Relaxed structures: Pa-3 RuS2(100) on Pm-3m BaSnO3(100)

1 cell of RuS2(100) on 2 of BaSnO3(100), with [001] along [011]; the film is strained by +3.8% and +3.8% in the plane and −1.1% along its normal. The learned potential PET-MAD placed the film on the substrate, for up to three pairs of terminations. DFT then relaxed up to 6 Å on each side of the interface, with the rest of the substrate held and the rest of the film rigid, and the same atoms of each slab alone.

The interface (10 Ba, 30 O, 16 Ru, 32 S and 10 Sn atoms), relaxed in r2SCAN+rVV10:
98
Lattice="4.1233 4.1233 0 -4.1233 4.1233 0 0 0 56" pbc="T T F"
O 2.059 2.06 7.291
O 2.059 6.183 7.291
Ba -4.122 4.122 7.416
Ba 0.001 4.122 7.416
Sn -2.063 6.183 9.33
Sn 2.061 6.183 9.33
O 0 2.06 9.352
O -2.061 4.122 9.352
O 2.062 4.122 9.352
O 0 6.183 9.352
O -2.063 2.062 11.401
O 2.061 2.062 11.401
Ba -0.003 4.12 11.43
Ba 4.121 4.12 11.43
Sn -2.062 2.062 13.464
O 0 2.062 13.464
Sn 2.062 2.062 13.464
O -2.062 4.123 13.464
O 2.062 4.123 13.464
O 0 6.185 13.464
Ba 0 0 15.526
O -2.062 2.062 15.526
O 2.062 2.062 15.526
Ba 0 4.123 15.526
Sn -2.062 2.062 17.588
O 0 2.062 17.588
Sn 2.062 2.062 17.588
O -2.062 4.123 17.588
O 2.062 4.123 17.588
O 0 6.185 17.588
Ba 0 0 19.649
O -2.062 2.062 19.649
O 2.062 2.062 19.649
Ba 0 4.123 19.649
O 0.003 2.037 21.638
O 2.037 4.126 21.637
Sn -2.046 2.05 21.708
Sn 2.049 2.078 21.707
O -2.039 4.126 21.774
O 0.002 6.208 21.772
O -1.901 1.935 23.773
O 1.937 2.227 23.773
Ba -0.033 4.137 23.783
Ba 0.013 8.215 23.783
O -2.196 4.16 25.604
O 0.036 6.051 25.605
Sn -2.031 2.074 25.799
Sn 2.072 2.093 25.798
O 0.032 2.449 26.154
O 2.449 4.158 26.163
S -2.456 2.664 28.249
S -1.474 5.804 28.251
Ru -0.46 3.712 28.787
Ru -0.428 7.802 28.785
S 0.715 1.68 29.313
S 1.665 4.854 29.315
S -1.268 3.794 30.885
S -0.344 6.994 30.884
Ru 1.707 1.728 31.512
Ru 1.715 5.846 31.513
S -0.351 0.609 32.129
S 0.595 3.787 32.13
S -2.408 2.661 33.674
S -1.481 5.849 33.672
Ru -0.348 3.794 34.283
Ru 3.776 3.795 34.282
S 0.791 1.735 34.893
S 1.713 4.932 34.894
S -0.348 6.99 36.448
S -1.27 3.797 36.451
Ru 1.716 1.729 37.061
Ru 1.717 5.856 37.061
S -0.348 0.595 37.668
S 0.584 3.788 37.67
S -2.408 2.661 39.227
S -1.481 5.849 39.225
Ru -0.348 3.794 39.836
Ru 3.776 3.795 39.835
S 0.791 1.735 40.446
S 1.713 4.932 40.447
S -1.27 3.797 42.004
S -0.348 6.99 42.001
Ru 1.716 1.729 42.614
Ru 1.717 5.856 42.614
S -0.348 0.595 43.221
S 0.584 3.788 43.224
S -2.406 2.68 44.774
S -1.456 5.853 44.775
Ru -0.331 3.79 45.384
Ru 3.78 3.803 45.383
S 0.783 1.72 45.993
S 1.706 4.917 45.991
S -1.312 3.752 47.611
S -0.379 6.944 47.61
Ru 1.598 1.704 48.052
Ru 1.695 5.729 48.051
S -0.384 0.617 48.702
S 0.607 3.749 48.702

The strained slab of Pa-3 RuS2(100) alone (16 Ru and 32 S atoms), relaxed in r2SCAN+rVV10:
48
Lattice="4.1233 4.1233 0 -4.1233 4.1233 0 0 0 33.6" pbc="T T F"
S -2.432 2.704 6.533
S -1.438 5.832 6.532
Ru -0.479 3.781 7.187
Ru -0.36 7.786 7.187
S 0.75 1.705 7.644
S 1.687 4.892 7.644
S -1.276 3.804 9.247
S -0.337 6.988 9.247
Ru 1.718 1.741 9.862
Ru 1.725 5.86 9.863
S -0.346 0.619 10.481
S 0.601 3.795 10.481
S -2.402 2.669 12.027
S -1.476 5.857 12.025
Ru -0.342 3.801 12.636
Ru 3.781 3.802 12.635
S 0.796 1.743 13.246
S 1.719 4.94 13.247
S -1.264 3.804 14.803
S -0.343 6.998 14.801
Ru 1.721 1.737 15.414
Ru 1.723 5.864 15.414
S -0.343 0.603 16.021
S 0.589 3.796 16.023
S -2.402 2.669 17.58
S -1.476 5.857 17.578
Ru -0.342 3.801 18.189
Ru 3.781 3.802 18.188
S 0.796 1.743 18.799
S 1.719 4.94 18.8
S -1.264 3.804 20.357
S -0.343 6.998 20.354
Ru 1.721 1.737 20.967
Ru 1.723 5.864 20.967
S -0.343 0.603 21.574
S 0.589 3.796 21.576
S -2.401 2.688 23.127
S -1.451 5.86 23.128
Ru -0.326 3.797 23.737
Ru 3.785 3.811 23.736
S 0.789 1.728 24.346
S 1.711 4.925 24.343
S -1.307 3.759 25.964
S -0.373 6.951 25.963
Ru 1.604 1.711 26.405
Ru 1.701 5.736 26.404
S -0.379 0.624 27.055
S 0.613 3.757 27.055

The interface (10 Ba, 30 O, 16 Ru, 32 S and 10 Sn atoms), relaxed in r2SCAN+rVV10:
98
Lattice="4.1233 4.1233 0 -4.1233 4.1233 0 0 0 56" pbc="T T F"
O -0.001 2.059 6.974
Sn 2.06 2.06 6.993
O -2.059 4.122 6.974
O 2.064 4.122 6.974
O -0.001 6.182 6.974
Sn 2.06 6.184 6.993
Ba -0.002 4.12 8.965
O -2.062 6.184 9.019
O 2.062 6.184 9.019
Ba -0.002 8.243 8.965
O 0.001 2.061 11.075
O -2.059 4.122 11.076
O 2.064 4.122 11.076
Sn -2.061 6.183 11.081
O 0.001 6.184 11.075
Sn 2.062 6.183 11.081
Ba 0 0 13.136
O -2.062 2.062 13.136
O 2.062 2.062 13.136
Ba 0 4.123 13.136
Sn -2.062 2.062 15.197
O 0 2.062 15.197
Sn 2.062 2.062 15.197
O -2.062 4.123 15.197
O 2.062 4.123 15.197
O 0 6.185 15.197
Ba 0 0 17.259
O -2.062 2.062 17.259
O 2.062 2.062 17.259
Ba 0 4.123 17.259
Sn -2.062 2.062 19.321
O 0 2.062 19.321
Sn 2.062 2.062 19.321
O -2.062 4.123 19.321
O 2.062 4.123 19.321
O 0 6.185 19.321
Ba 0 0 21.356
O -2.073 2.078 21.379
Ba 0 4.124 21.356
O -2.045 6.175 21.379
O 0.001 2.029 23.381
O -2.069 4.124 23.443
O 2.029 4.125 23.383
O 0.001 6.177 23.444
Sn 2.058 2.06 23.456
Sn 2.06 6.182 23.456
Ba -0.017 4.057 25.331
Ba 4.06 4.107 25.329
O -1.96 2.059 25.51
O 2.055 2.161 25.51
S -2.817 4.399 28.051
S 0.272 5.432 28.05
Ru -1.883 2.352 28.606
Ru -1.774 6.367 28.608
S 0.28 3.465 29.092
S 3.462 4.407 29.092
S -1.734 5.596 30.704
S 1.467 6.511 30.701
Ru 0.317 0.329 31.319
Ru 0.329 4.438 31.322
S -0.797 2.381 31.936
S 2.383 3.333 31.938
S -2.875 4.442 33.478
S 0.322 5.377 33.48
Ru -1.741 2.387 34.089
Ru 2.382 2.388 34.088
S 0.32 3.525 34.7
S 3.521 4.452 34.699
S -1.742 5.583 36.254
S 1.46 6.513 36.256
Ru 0.322 0.322 36.867
Ru 0.324 4.449 36.867
S -0.809 2.381 37.476
S 2.382 3.311 37.474
S -2.875 4.442 39.031
S 0.322 5.377 39.033
Ru -1.741 2.387 39.642
Ru 2.382 2.388 39.641
S 0.32 3.525 40.252
S 3.521 4.452 40.252
S -1.742 5.583 41.806
S 1.46 6.513 41.809
Ru 0.322 0.322 42.419
Ru 0.324 4.449 42.42
S -0.809 2.381 43.029
S 2.382 3.311 43.027
S -2.85 4.446 44.58
S 0.324 5.397 44.58
Ru -1.725 2.383 45.19
Ru 2.386 2.396 45.189
S 0.312 3.51 45.796
S 3.513 4.436 45.799
S -1.772 5.537 47.415
S 1.418 6.468 47.417
Ru 0.205 0.297 47.858
Ru 0.302 4.322 47.857
S -0.786 2.342 48.508
S 2.346 3.333 48.507
